Relaxed structures from a DFT study of interstitial H in amorphous Ga-Zn oxide (Ga:Zn = 2:1)

They can include metastable forms and reference structures, such as a clean host or a free molecule. Learned potentials proposed many of the starting structures, and made any amorphous part.

A periodic cell (Ga48HO96Zn24, charge +1), relaxed in r2SCAN:
169
Lattice="12.7984 0 0 0 12.7984 0 0 0 12.7984" pbc="T T T"
Ga 6.644 0.459 0.002
O 0.363 0.554 0.086
Ga 12.536 4.756 0.135
O 7.715 9.276 0.122
O 10.34 1.455 0.389
O 6.606 4.208 0.439
O 5.332 11.084 0.681
Zn 12.54 7.949 0.845
Ga 9.763 12.52 0.821
O 9.692 4.091 0.934
O 9.015 6.617 0.906
Ga 3.527 1.429 1.013
Ga 4.559 7.496 1.04
H 0.399 0.667 1.093
O 5.398 1.437 1.109
O 12.324 3.211 1.235
Zn 3.027 4.612 1.171
Zn 7.194 5.937 1.216
O 7.906 12.599 1.21
Zn 9.111 8.56 1.365
Ga 6.539 9.911 1.418
O 12.086 6.052 1.548
Ga 10.614 2.729 1.73
O 2.517 2.809 1.676
O 11.01 9.005 1.708
Ga 6.058 3.033 1.841
O 2.819 12.725 1.785
O 3.868 6.134 2.04
O 7.795 2.582 2.111
Zn 10.261 5.614 2.117
O 5.646 8.473 2.211
Zn 4.131 11.448 2.167
O 1.077 7.85 2.308
O 10.744 12.145 2.345
Ga 0.897 2.81 2.521
O 0.316 1.082 2.65
Ga 11.568 10.552 2.65
O 7.582 10.486 2.836
O 0.6 10.765 2.848
Ga 7.201 12.289 2.931
O 4.822 3.725 2.995
O 6.708 5.797 3.043
O 3.463 9.814 2.979
Ga 0.473 6.275 3.152
Ga 1.702 9.312 3.184
Zn 1.54 12.489 3.18
O 10.321 2.235 3.438
O 0.626 4.393 3.399
O 8.678 8.069 3.41
O 5.406 12.291 3.412
Ga 4.921 5.671 3.564
Zn 10.599 8.138 3.643
Zn 11.521 0.7 3.761
Ga 8.49 2.31 3.793
O 9.607 5.359 3.93
Ga 4.786 8.924 3.92
O 8.092 0.501 4.114
Ga 8.055 6.394 4.109
O 11.864 6.907 4.257
O 10.955 9.89 4.276
O 4.548 7.263 4.61
Zn 7.726 9.419 4.58
Ga 4.093 3.182 4.661
O 2.281 2.897 4.78
O 1.591 6.22 4.75
O 2.679 12.433 4.885
O 1.882 9.147 5.015
Ga 4.568 12.754 4.96
O 7.758 3.299 5.101
O 5.851 9.825 5.083
O 5.088 1.748 5.238
Ga 10.946 5.631 5.215
O 12.731 1.04 5.329
Ga 1.184 4.431 5.275
O 4.49 4.876 5.274
O 7.458 6.965 5.691
O 10.506 12.221 5.718
Zn 8.556 12.414 5.733
Zn 1.784 1.242 5.798
O 12.104 4.377 5.843
Ga 1.484 7.636 5.917
Zn 1.988 10.865 5.893
Ga 11.151 10.498 5.96
Ga 6.775 2.336 6.243
Ga 4.292 6.445 6.292
O 7.983 10.607 6.338
O 0.076 10.623 6.535
O 10.175 6.582 6.642
Ga 11.623 0.548 6.662
O 5.006 12.217 6.655
Ga 6.043 10.676 6.821
O 7.743 0.896 6.943
O 1.819 4.552 7.078
O 2.833 7.186 7.131
Ga 8.355 6.489 7.167
O 0.182 7.471 7.229
O 10.523 1.843 7.321
O 10.35 9.508 7.295
Zn 11.441 3.5 7.369
O 2.734 1.621 7.46
Ga 11.239 7.872 7.531
O 5.722 2.918 7.601
Zn 4.645 1.222 7.681
O 5.47 6.378 7.718
O 4.985 9.329 7.756
O 2.342 10.842 7.846
O 12.718 0.005 8.034
Ga 9.064 1.132 8.22
Ga 2.062 3.147 8.187
O 8.042 5.027 8.202
Zn 1.488 6.178 8.174
Ga 8.692 10.699 8.188
O 7.909 7.935 8.335
Ga 0.548 11.067 8.263
Zn 6.048 4.641 8.415
Ga 6.017 7.953 8.502
O 6.848 11.164 8.546
O 0.218 2.849 8.707
O 9.67 12.227 8.668
Ga 3.593 9.992 8.845
O 10.759 4.378 8.994
O 10.923 7.575 9.318
Ga 0.162 1.124 9.444
O 8.418 2.365 9.363
Ga 8.989 4.104 9.477
O 5.223 0.949 9.61
Ga 9.237 8.17 9.69
O 2.773 3.365 9.867
Ga 12.299 4.205 9.946
O 0.76 5.588 9.868
O 9.044 9.965 9.913
O 12.72 10.585 9.902
Ga 5.852 11.987 9.862
O 2.577 8.821 9.964
O 1.69 0.564 10.219
Zn 6.615 2.3 10.171
O 4.361 10.97 10.216
O 6.106 4.181 10.288
O 5.601 8.154 10.279
Zn 10.77 11.765 10.345
Zn 3.469 1.612 10.387
O 11.533 0.796 10.536
Zn 12.333 7.064 10.588
O 3.799 5.987 10.772
Ga 3.848 7.774 10.877
Ga 1.131 9.67 11.002
O 8.658 7.215 11.102
Ga 2.547 4.675 11.179
O 8.828 4.394 11.311
O 6.842 12.035 11.403
O 12.431 3.311 11.518
Zn 8.284 10.735 11.587
O 11.398 5.764 11.745
Zn 6.936 7.886 11.662
Ga 5.353 4.909 11.762
O 0.233 8.332 11.835
Ga 1.819 12.657 11.923
O 7.443 1.88 11.956
Ga 9.595 5.91 12.032
O 3.425 0.757 12.115
Ga 11.854 1.667 12.117
Zn 4.029 10.53 12.123
O 2.049 10.859 12.068
O 9.973 11.493 12.136
O 3.926 3.921 12.363
O 3.811 8.551 12.556
O 1.522 5.123 12.67
O 5.848 6.608 12.706
Ga 8.238 3.295 12.783

A periodic cell (Ga48HO96Zn24, charge +1), relaxed in HSE06:
169
Lattice="12.7984 0 0 0 12.7984 0 0 0 12.7984" pbc="T T T"
Ga 6.699 0.515 0.028
O 0.373 0.567 0.09
Ga 12.524 4.764 0.122
O 7.711 9.276 0.141
O 10.354 1.433 0.391
O 6.611 4.208 0.432
O 5.314 11.018 0.716
Zn 12.556 7.956 0.845
Ga 9.775 12.513 0.838
O 9.665 4.077 0.899
O 9.013 6.617 0.869
Ga 3.543 1.425 1.023
Ga 4.567 7.484 1.041
H 0.411 0.672 1.093
O 5.415 1.46 1.086
Zn 3.024 4.611 1.147
O 12.286 3.213 1.22
Zn 7.194 5.935 1.205
O 7.919 12.59 1.236
Zn 9.133 8.56 1.356
Ga 6.543 9.886 1.449
O 12.086 6.05 1.534
Ga 10.565 2.723 1.712
O 2.526 2.809 1.661
O 11.031 9.021 1.696
Ga 6.085 3.038 1.847
O 2.87 12.738 1.829
O 3.882 6.118 2.03
Zn 10.256 5.607 2.071
O 7.794 2.565 2.154
O 5.644 8.445 2.224
Zn 4.157 11.439 2.204
O 1.08 7.846 2.319
O 10.772 12.141 2.345
Ga 0.89 2.821 2.467
O 0.343 1.094 2.636
Ga 11.603 10.555 2.642
O 0.633 10.761 2.819
O 7.563 10.455 2.88
O 4.835 3.719 2.99
O 6.718 5.793 3.038
O 3.471 9.802 3.009
Ga 7.221 12.259 2.96
Ga 0.47 6.268 3.143
Ga 1.71 9.305 3.192
Zn 1.553 12.487 3.172
O 10.316 2.234 3.424
O 0.659 4.393 3.364
O 8.715 8.057 3.368
O 5.429 12.297 3.436
Ga 4.929 5.658 3.551
Zn 10.631 8.162 3.644
Zn 11.549 0.734 3.728
Ga 8.491 2.282 3.818
O 9.604 5.334 3.889
Ga 4.79 8.909 3.93
O 8.125 0.466 4.134
Ga 8.085 6.397 4.067
O 11.847 6.868 4.236
O 11.039 9.895 4.27
Ga 4.093 3.18 4.649
O 4.56 7.245 4.602
Zn 7.695 9.308 4.638
O 1.587 6.206 4.738
O 2.288 2.895 4.785
O 2.682 12.428 4.889
O 1.864 9.136 5.022
Ga 4.561 12.768 4.959
O 7.778 3.271 5.131
O 5.843 9.798 5.114
O 5.088 1.755 5.233
Ga 10.94 5.578 5.176
O 12.717 0.967 5.322
Ga 1.185 4.42 5.253
O 4.5 4.868 5.261
O 7.548 7.086 5.632
Zn 1.776 1.236 5.779
O 12.106 4.329 5.793
O 10.475 12.135 5.836
Zn 8.551 12.385 5.764
Ga 1.503 7.612 5.909
Zn 1.994 10.853 5.912
Ga 11.179 10.434 5.984
Ga 6.764 2.323 6.249
Ga 4.297 6.43 6.276
O 7.933 10.613 6.454
O 10.186 6.476 6.637
O 0.097 10.639 6.561
O 4.989 12.23 6.648
Ga 11.617 0.497 6.665
Ga 5.999 10.687 6.842
O 7.745 0.899 6.954
O 1.804 4.533 7.065
Ga 8.36 6.514 7.132
O 2.851 7.163 7.116
O 0.206 7.405 7.211
O 10.391 9.359 7.213
O 10.539 1.826 7.302
Zn 11.455 3.486 7.35
O 2.716 1.618 7.455
Ga 11.262 7.776 7.498
O 5.718 2.906 7.606
Zn 4.623 1.22 7.698
O 5.502 6.384 7.675
O 4.982 9.341 7.792
O 2.357 10.853 7.868
O 12.699 0 8.06
Ga 9.068 1.181 8.209
Ga 2.053 3.14 8.179
O 8.04 5.043 8.151
Zn 1.497 6.151 8.161
O 7.895 7.916 8.326
Ga 8.531 10.842 8.287
Ga 0.564 11.075 8.282
Zn 6.059 4.643 8.398
Ga 6.012 7.947 8.5
O 6.731 11.254 8.602
O 0.215 2.846 8.708
O 9.603 12.284 8.747
Ga 3.595 10.008 8.88
O 10.775 4.376 8.972
O 8.418 2.417 9.339
O 10.921 7.562 9.298
Ga 0.157 1.129 9.449
Ga 8.998 4.149 9.43
O 5.186 0.992 9.646
Ga 9.25 8.216 9.624
O 2.751 3.388 9.856
Ga 12.304 4.205 9.935
O 0.764 5.583 9.868
O 8.967 9.987 9.899
O 12.742 10.591 9.915
O 2.581 8.831 9.982
Ga 5.778 12.04 9.951
Zn 6.616 2.326 10.149
O 1.682 0.581 10.228
O 6.108 4.207 10.281
O 5.595 8.146 10.274
O 4.325 10.979 10.271
Zn 3.443 1.658 10.428
Zn 10.738 11.829 10.381
O 11.544 0.821 10.559
Zn 12.331 7.071 10.578
O 3.79 5.997 10.758
Ga 3.848 7.778 10.88
Ga 1.13 9.673 11.015
O 8.688 7.299 11.076
Ga 2.529 4.7 11.161
O 8.82 4.472 11.257
O 12.418 3.326 11.513
O 6.818 12.066 11.454
Zn 6.947 7.893 11.65
Zn 8.255 10.742 11.619
Ga 5.336 4.929 11.742
O 11.393 5.777 11.736
O 0.237 8.328 11.83
O 7.484 1.904 11.934
Ga 1.812 12.656 11.917
Ga 9.598 5.977 11.98
O 3.399 0.768 12.132
Ga 11.868 1.689 12.14
O 2.025 10.864 12.094
O 9.953 11.489 12.15
Zn 3.998 10.503 12.174
O 3.918 3.94 12.333
O 3.795 8.521 12.566
Ga 8.235 3.364 12.695
O 1.512 5.114 12.661
O 5.852 6.609 12.692

A periodic cell (Ga48HO96Zn24, charge -1), relaxed in r2SCAN:
169
Lattice="12.7984 0 0 0 12.7984 0 0 0 12.7984" pbc="T T T"
Ga 8.278 3.204 0.039
O 0.543 0.563 0.059
Ga 12.596 4.737 0.136
O 7.682 9.271 0.101
O 10.393 1.47 0.368
O 6.632 4.158 0.435
O 5.206 11.08 0.667
Ga 9.699 12.552 0.716
O 9.042 6.574 0.916
Zn 12.459 7.899 0.881
Ga 3.478 1.442 0.953
O 9.719 4.03 1.002
Ga 4.582 7.47 0.986
O 5.353 1.4 1.121
O 12.381 3.171 1.219
Zn 3.053 4.581 1.219
Zn 7.235 5.873 1.212
O 7.834 12.583 1.16
Ga 6.469 9.945 1.349
Zn 9.01 8.521 1.387
O 12.086 6.005 1.553
O 2.495 2.8 1.718
O 10.892 8.914 1.734
Ga 10.694 2.66 1.764
Ga 6.029 2.989 1.812
O 2.772 12.767 1.77
Zn 0.878 12.552 1.881
O 3.892 6.132 2.022
O 7.773 2.533 2.08
Zn 10.273 5.559 2.143
O 5.62 8.491 2.165
Zn 4.034 11.491 2.217
O 10.641 12.111 2.211
O 1.041 7.862 2.301
Ga 11.444 10.54 2.525
O 0.485 10.732 2.51
Ga 0.904 2.8 2.616
O 7.548 10.482 2.768
O 0.198 1.175 2.949
Ga 7.168 12.292 2.892
O 4.829 3.731 2.969
O 6.743 5.786 3.032
O 3.413 9.812 2.981
Ga 1.619 9.395 3.117
Ga 0.475 6.282 3.151
O 0.579 4.408 3.443
O 5.387 12.282 3.417
O 10.297 2.268 3.481
Ga 4.955 5.678 3.538
O 8.642 8.062 3.489
Zn 10.577 8.161 3.677
Ga 8.467 2.301 3.764
Ga 4.778 8.941 3.871
O 9.635 5.373 3.962
O 8.083 0.487 4.077
Zn 11.543 0.898 4.13
Ga 8.055 6.361 4.152
O 10.964 9.945 4.24
O 11.873 6.944 4.267
Zn 7.712 9.493 4.519
Ga 4.101 3.196 4.646
O 4.612 7.275 4.567
O 1.61 6.261 4.714
O 2.291 2.973 4.783
O 1.64 9.26 4.952
O 5.849 9.84 5.044
O 2.735 12.463 5.049
Ga 4.555 12.756 4.981
O 7.737 3.306 5.057
O 5.112 1.765 5.198
O 4.523 4.891 5.242
Ga 10.982 5.659 5.235
Ga 1.219 4.499 5.334
O 10.593 12.349 5.645
Zn 1.812 1.25 5.737
O 12.708 1.407 5.665
Zn 8.596 12.44 5.699
O 7.401 6.732 5.759
Ga 1.455 7.697 5.848
O 12.147 4.455 5.91
Ga 11.17 10.567 5.915
Zn 1.928 10.942 5.905
Ga 6.759 2.342 6.206
Ga 4.329 6.462 6.252
O 8.009 10.635 6.287
O 10.203 6.621 6.648
O 0.032 10.787 6.596
O 5.1 12.254 6.662
Ga 11.637 0.559 6.837
Ga 6.064 10.678 6.802
O 7.767 0.922 6.891
O 2.895 7.34 6.958
O 1.909 4.736 7.116
Ga 8.409 6.399 7.193
O 0.23 7.599 7.239
O 10.353 9.555 7.239
O 2.779 1.746 7.429
O 10.502 1.873 7.413
Zn 11.516 3.48 7.39
Ga 11.272 7.93 7.525
O 5.746 2.914 7.592
Zn 4.639 1.231 7.664
O 5.066 9.291 7.696
O 5.416 6.334 7.755
O 2.274 10.715 7.89
O 12.716 0.014 8.18
Ga 9.024 1.133 8.218
Ga 2.112 3.275 8.155
Ga 8.713 10.68 8.159
O 8.075 4.97 8.264
Zn 1.736 6.541 8.34
O 7.953 7.865 8.305
Zn 6.065 4.617 8.445
Ga 0.527 11.057 8.381
Ga 6.063 7.913 8.466
O 6.87 11.162 8.52
O 9.681 12.229 8.599
O 0.275 2.945 8.7
Ga 3.547 9.754 8.77
O 10.788 4.373 9.032
O 10.962 7.614 9.307
O 8.415 2.32 9.416
Ga 0.216 1.245 9.483
Ga 9.036 4.042 9.531
O 5.231 0.892 9.571
O 2.782 8.277 9.562
Ga 9.252 8.129 9.68
Ga 5.761 11.891 9.81
O 2.812 3.41 9.863
O 0.813 5.688 9.861
O 8.966 9.906 9.865
Ga 12.352 4.301 9.969
O 12.457 10.69 9.953
O 1.791 0.622 10.096
O 4.321 10.791 10.134
Zn 6.617 2.228 10.195
Zn 3.526 1.661 10.327
O 6.116 4.102 10.305
O 5.722 8.056 10.258
Zn 10.81 11.921 10.299
O 11.587 0.936 10.576
Zn 12.41 7.133 10.584
Ga 3.949 7.671 10.802
O 3.919 5.874 10.905
O 8.728 7.168 11.11
Ga 2.596 4.624 11.244
O 8.869 4.332 11.366
O 6.718 11.979 11.375
O 12.59 3.339 11.508
Zn 8.208 10.725 11.493
O 11.454 5.734 11.717
Zn 6.996 7.824 11.668
Ga 0.274 10.173 11.676
Ga 5.376 4.827 11.794
Ga 1.883 12.703 11.787
O 0.143 8.361 11.907
O 2 10.886 11.913
O 3.51 0.765 12.046
O 7.423 1.823 11.982
Ga 9.653 5.86 12.047
O 9.809 11.637 11.962
Zn 3.92 10.454 12.064
Ga 12.035 1.682 12.219
O 3.956 3.806 12.432
O 3.85 8.49 12.467
O 1.583 5.149 12.71
O 5.906 6.566 12.728
H 12.148 10.862 12.724
Ga 6.539 0.405 12.769

A periodic cell (Ga48HO96Zn24, charge -1), relaxed in HSE06:
169
Lattice="12.7984 0 0 0 12.7984 0 0 0 12.7984" pbc="T T T"
Ga 8.275 3.231 0.02
O 0.536 0.566 0.07
Ga 12.588 4.733 0.129
O 7.677 9.271 0.108
O 10.398 1.452 0.368
O 6.636 4.162 0.436
O 5.191 11.048 0.676
Ga 9.703 12.538 0.708
O 9.04 6.569 0.905
Zn 12.468 7.897 0.887
Ga 3.483 1.433 0.962
O 9.71 4.017 0.994
Ga 4.585 7.465 0.986
O 5.358 1.41 1.104
O 12.364 3.174 1.221
Zn 3.054 4.582 1.216
Zn 7.233 5.873 1.217
O 7.838 12.586 1.164
Zn 9.02 8.517 1.381
Ga 6.461 9.936 1.352
O 12.093 5.997 1.548
Ga 10.678 2.648 1.749
O 2.507 2.798 1.717
O 10.897 8.911 1.737
Ga 6.032 2.993 1.808
O 2.778 12.765 1.775
Zn 0.883 12.555 1.896
O 3.899 6.13 2.022
O 7.765 2.534 2.086
Zn 10.275 5.552 2.127
O 5.612 8.485 2.169
Zn 4.038 11.486 2.223
O 10.64 12.084 2.186
O 1.045 7.857 2.312
Ga 11.456 10.536 2.522
O 0.494 10.724 2.506
Ga 0.902 2.807 2.58
O 7.529 10.483 2.77
Ga 7.166 12.29 2.89
O 0.224 1.188 2.968
O 4.84 3.733 2.972
O 6.741 5.801 3.035
O 3.413 9.809 2.996
Ga 1.623 9.391 3.122
Ga 0.47 6.28 3.153
O 0.615 4.409 3.423
O 5.389 12.295 3.416
O 10.291 2.266 3.466
Ga 4.957 5.684 3.538
O 8.647 8.066 3.491
Zn 10.581 8.178 3.683
Ga 8.462 2.287 3.758
O 9.634 5.378 3.949
Ga 4.778 8.938 3.874
O 8.085 0.476 4.074
Ga 8.062 6.366 4.145
Zn 11.578 0.981 4.165
O 11.857 6.928 4.249
O 10.999 9.95 4.241
Zn 7.699 9.489 4.519
Ga 4.11 3.205 4.645
O 4.605 7.277 4.569
O 1.591 6.256 4.72
O 2.309 2.982 4.807
O 1.647 9.257 4.955
Ga 4.56 12.768 4.978
O 7.752 3.289 5.057
O 5.844 9.833 5.051
O 2.747 12.466 5.062
O 5.114 1.774 5.198
O 4.522 4.9 5.237
Ga 10.976 5.651 5.224
Ga 1.213 4.49 5.321
Zn 1.83 1.258 5.74
O 12.718 1.408 5.706
O 10.602 12.337 5.67
Zn 8.61 12.443 5.7
O 7.417 6.734 5.75
Ga 1.462 7.696 5.845
O 12.136 4.435 5.881
Ga 11.188 10.561 5.92
Zn 1.939 10.939 5.917
Ga 6.767 2.34 6.203
Ga 4.332 6.465 6.251
O 7.999 10.645 6.309
O 10.203 6.6 6.644
O 0.043 10.784 6.609
O 5.112 12.265 6.65
Ga 6.06 10.688 6.807
Ga 11.638 0.543 6.854
O 7.782 0.931 6.888
O 2.882 7.304 6.963
O 1.873 4.704 7.117
Ga 8.409 6.397 7.188
O 0.216 7.575 7.21
O 10.362 9.534 7.214
O 2.783 1.743 7.45
O 10.511 1.863 7.417
Zn 11.525 3.473 7.385
Ga 11.266 7.919 7.511
O 5.758 2.915 7.583
Zn 4.649 1.237 7.663
O 5.425 6.342 7.742
O 5.075 9.306 7.71
O 2.285 10.726 7.901
O 12.71 0 8.194
Ga 9.03 1.141 8.218
Ga 2.099 3.258 8.168
Ga 8.68 10.713 8.17
O 8.082 4.972 8.258
Zn 1.667 6.455 8.273
O 7.948 7.852 8.303
Zn 6.075 4.621 8.439
Ga 0.539 11.053 8.388
Ga 6.061 7.915 8.465
O 6.851 11.198 8.527
O 9.67 12.237 8.608
O 0.27 2.931 8.714
Ga 3.559 9.776 8.789
O 10.789 4.363 9.027
O 10.954 7.624 9.294
O 8.42 2.328 9.41
Ga 0.209 1.234 9.489
Ga 9.039 4.047 9.522
O 5.225 0.909 9.58
O 2.797 8.319 9.582
Ga 9.248 8.141 9.661
O 0.775 5.685 9.844
O 8.932 9.908 9.849
Ga 5.756 11.914 9.83
O 2.798 3.409 9.871
Ga 12.343 4.29 9.972
O 12.465 10.681 9.951
O 1.775 0.617 10.112
O 4.329 10.812 10.147
Zn 6.622 2.243 10.189
Zn 3.507 1.648 10.325
O 6.115 4.115 10.305
O 5.723 8.049 10.254
Zn 10.815 11.911 10.301
O 11.589 0.924 10.582
Zn 12.401 7.136 10.581
Ga 3.949 7.671 10.796
O 3.919 5.877 10.905
O 8.739 7.196 11.106
Ga 2.618 4.615 11.254
O 8.866 4.356 11.353
O 6.713 11.998 11.391
O 12.553 3.335 11.514
Zn 8.197 10.728 11.496
O 11.447 5.738 11.722
Zn 6.997 7.825 11.664
Ga 0.278 10.168 11.671
Ga 5.383 4.843 11.791
Ga 1.872 12.706 11.803
O 0.135 8.361 11.908
O 1.992 10.894 11.922
O 7.439 1.841 11.977
Ga 9.65 5.881 12.031
O 9.801 11.628 11.956
O 3.483 0.782 12.055
Zn 3.907 10.437 12.068
Ga 12.028 1.67 12.218
O 3.972 3.824 12.435
O 3.853 8.473 12.467
O 1.577 5.12 12.697
O 5.911 6.566 12.727
H 12.142 10.87 12.709
Ga 6.568 0.433 12.772

A periodic cell (Ga48HO96Zn24, charge +1), relaxed in r2SCAN:
169
Lattice="12.7984 0 0 0 12.7984 0 0 0 12.7984" pbc="T T T"
O 0.381 0.313 0.02
Ga 12.499 4.814 0.215
O 7.696 9.286 0.206
O 9.207 4.012 0.308
O 6.466 4.145 0.37
O 10.366 1.433 0.466
O 5.303 11.123 0.8
Zn 12.612 8.133 0.88
Ga 9.78 12.516 0.877
Ga 3.597 1.44 0.969
O 9.128 6.503 1.031
O 5.475 1.429 1.095
Zn 3.009 4.666 1.108
Ga 4.643 7.476 1.093
Zn 7.301 5.747 1.198
O 7.923 12.724 1.243
Zn 9.137 8.487 1.31
O 12.214 6.262 1.48
Ga 6.533 9.95 1.499
Ga 9.76 2.799 1.593
O 11.44 3.873 1.585
O 2.719 2.867 1.718
O 10.996 9.055 1.717
Ga 6.153 3.002 1.831
O 2.833 0.079 1.911
Zn 0.94 12.622 1.885
O 3.904 6.099 2.06
Zn 10.48 5.674 2.225
O 7.886 2.692 2.31
O 1.144 7.973 2.347
O 5.657 8.492 2.281
Zn 4.089 11.563 2.303
H 12.021 3.771 2.373
O 10.777 12.211 2.407
O 0.244 1.495 2.555
O 0.571 10.824 2.593
Ga 11.536 10.59 2.679
O 7.572 10.559 2.901
Ga 1.442 2.735 2.982
O 6.727 5.824 3.023
Ga 7.204 12.36 2.964
O 4.991 3.678 3.092
Ga 0.551 6.364 3.11
O 3.487 9.888 3.053
Ga 1.709 9.48 3.19
O 0.653 4.411 3.294
O 10.184 2.34 3.378
O 8.713 8.131 3.369
O 5.423 12.426 3.463
Zn 11.551 1.017 3.647
Ga 4.958 5.644 3.583
Zn 10.625 8.18 3.63
O 9.562 5.351 3.936
Ga 8.473 2.326 4.044
Ga 8.072 6.483 4.048
Ga 4.778 8.934 3.962
O 11.818 6.822 4.15
O 8.064 0.511 4.229
O 11.119 9.867 4.328
O 4.559 7.251 4.63
Zn 7.714 9.398 4.621
O 2.316 2.914 4.692
Ga 4.206 3.158 4.716
O 1.575 6.252 4.746
O 1.835 9.19 5.019
O 2.791 12.426 5.04
O 5.84 9.844 5.121
Ga 4.612 12.726 5.058
Ga 10.906 5.617 5.212
O 12.693 1.155 5.29
O 7.714 3.304 5.326
Ga 1.127 4.501 5.275
O 4.477 4.872 5.315
O 5.091 1.748 5.464
O 7.515 7.179 5.621
Zn 1.766 1.124 5.728
O 12.08 4.354 5.794
Zn 8.539 12.362 5.803
Ga 1.494 7.674 5.93
Zn 2.033 10.898 5.914
O 10.478 12.166 5.856
Ga 11.194 10.484 6.023
Ga 4.3 6.46 6.316
O 8.006 10.55 6.4
Ga 6.783 2.276 6.453
Ga 11.634 0.557 6.619
O 10.18 6.592 6.634
O 0.119 10.616 6.588
O 5.106 12.185 6.737
Ga 6.083 10.622 6.881
O 7.786 0.839 7.07
O 1.732 4.522 7.066
Ga 8.339 6.565 7.094
O 2.816 7.152 7.143
O 0.179 7.423 7.224
O 10.574 1.861 7.342
O 10.375 9.478 7.337
O 2.692 1.665 7.369
Zn 11.598 3.479 7.407
Ga 11.245 7.846 7.568
Zn 4.518 1.098 7.698
O 5.5 6.384 7.729
O 4.998 9.278 7.797
O 5.781 2.84 7.875
O 8.021 4.983 7.929
O 2.382 10.844 7.893
O 12.75 0.047 7.999
Ga 2.023 3.126 8.195
Zn 1.44 6.142 8.192
Ga 8.742 10.667 8.248
Ga 9.164 1.107 8.286
Ga 0.593 11.118 8.29
O 7.943 7.851 8.439
Zn 6.084 4.692 8.489
Ga 6.048 7.941 8.569
O 6.888 11.057 8.62
O 0.217 2.871 8.836
O 9.7 12.201 8.764
Ga 3.607 9.96 8.882
O 10.869 4.411 8.971
Ga 9.068 4.167 9.177
O 8.484 2.432 9.319
O 10.951 7.513 9.35
Ga 0.141 1.111 9.461
O 5.133 0.799 9.573
Zn 6.512 2.227 9.77
O 2.824 3.401 9.815
Ga 9.283 8.12 9.8
O 12.76 10.637 9.933
Ga 5.866 11.896 9.905
O 0.808 5.514 9.953
O 2.586 8.776 9.982
O 9.108 9.924 9.96
O 1.744 0.573 10.105
Ga 12.239 4.175 10.167
O 5.653 8.086 10.346
O 4.404 10.854 10.284
Zn 3.496 1.676 10.415
O 6.109 4.148 10.374
Zn 10.812 11.743 10.418
O 11.515 0.813 10.557
Zn 12.336 7.042 10.652
O 8.613 4.76 10.845
O 3.766 6.011 10.814
Ga 3.88 7.803 10.935
Ga 1.165 9.672 11.002
Ga 2.438 4.711 11.121
O 8.837 7.369 11.374
O 6.845 11.928 11.457
Zn 8.326 10.674 11.631
O 7.252 1.811 11.652
O 11.393 5.61 11.667
Zn 6.997 7.859 11.737
O 12.444 3.231 11.769
Ga 5.207 4.946 11.751
O 0.246 8.348 11.831
Ga 1.82 12.642 11.789
Ga 7.81 3.49 11.954
O 3.427 0.744 12.093
Ga 9.578 5.753 12.093
O 2.104 10.85 12.054
Ga 11.902 1.501 12.236
Zn 4.063 10.533 12.222
O 9.99 11.474 12.201
O 3.807 3.897 12.287
O 3.861 8.536 12.624
Ga 6.668 0.455 12.745
O 1.478 5.117 12.697
O 5.899 6.574 12.752
